Relaxed structures: Au5Sn with Zn on 2 of 20 Au sites and Sb on 1 of 4 Sn sites

The cell and atoms relaxed within their starting symmetry. The learned potential PET-MAD chose the sites of any additives.

The crystal (Au18SbSn3Zn2), relaxed in r2SCAN:
24
Lattice="7.507 0.0127 0.1876 0.7442 8.4198 0.7283 3.602 4.2147 7.7124" pbc="T T T"
Sn 7.218 4.009 1.052
Au 1.979 7.953 1.313
Au 2.296 3.252 1.778
Au 6.702 7.136 1.875
Au 4.684 4.869 2.163
Au 4.779 1.965 2.485
Au 7.702 1.635 2.752
Au 2.151 5.832 3.083
Au 4.244 7.799 3.078
Au 6.857 5.135 3.852
Zn 3.279 9.799 4.523
Sb 7.925 7.638 4.581
Au 8.961 3.62 4.872
Sn 4.063 4.671 4.944
Au 6.133 2.698 5.011
Au 5.537 8.604 5.537
Au 2.905 7.429 5.693
Au 5.24 6.178 6.936
Au 4.225 10.612 7.023
Au 8.996 9.886 7.209
Sn 7.464 4.362 7.273
Au 7.797 7.297 7.381
Au 10.016 5.486 7.899
Zn 6.436 9.685 8.025
